Relaxed structures: Fm-3m KBr(100) on I4/mmm Rb2CaH4(001)

1 cell of KBr(100) on 1 of Rb2CaH4(001), with [01-1] along [010]; the film is strained by −3.6% and −3.6% in the plane and +0.5% along its normal. The learned potential PET-MAD placed the film on the substrate, for up to three pairs of terminations. DFT then relaxed up to 6 Å on each side of the interface, with the rest of the substrate held and the rest of the film rigid, and the same atoms of each slab alone.

The interface (6 Br, 3 Ca, 12 H, 6 K and 6 Rb atoms), relaxed in r2SCAN+rVV10:
33
Lattice="4.459 0 0 0 4.459 0 0 0 51.84" pbc="T T F"
H 0 4.451 6.519
Rb 2.23 2.224 6.615
H 2.227 0.002 8.828
Ca 4.458 0.001 8.811
H 0.004 2.231 8.831
Rb 2.229 2.229 10.985
H 0 0 11.108
H 2.229 2.229 13.861
Rb 0 0 13.985
H 2.229 0 16.163
H 0 2.229 16.163
Ca 2.229 2.229 16.163
Rb 0 0 18.341
H 2.229 2.229 18.465
H 0 0 21.217
Rb 2.229 2.229 21.341
H 2.225 0.003 23.501
Ca 4.455 0.003 23.512
H 4.455 2.233 23.502
Rb 2.221 2.236 25.615
H 4.454 0.003 25.835
K 4.452 0.017 28.765
Br 2.222 2.247 28.941
Br 4.44 0.032 32.129
K 2.21 2.261 32.174
K 4.422 0.03 35.443
Br 2.193 2.259 35.443
Br 4.422 0.03 38.733
K 2.193 2.259 38.733
K 4.43 0.035 42.027
Br 2.199 2.265 42.018
Br 4.423 0.033 45.323
K 2.194 2.261 45.299

The strained slab of Fm-3m KBr(100) alone (6 Br and 6 K atoms), relaxed in r2SCAN+rVV10:
12
Lattice="4.459 0 0 0 4.459 0 0 0 30.24" pbc="T T F"
K 4.418 0.047 6.916
Br 2.187 2.277 6.885
Br 4.411 0.029 10.192
K 2.182 2.258 10.179
K 4.411 0.028 13.475
Br 2.182 2.257 13.475
Br 4.411 0.028 16.765
K 2.182 2.257 16.765
Br 2.188 2.263 20.05
K 4.419 0.033 20.059
K 2.183 2.259 23.331
Br 4.411 0.031 23.355
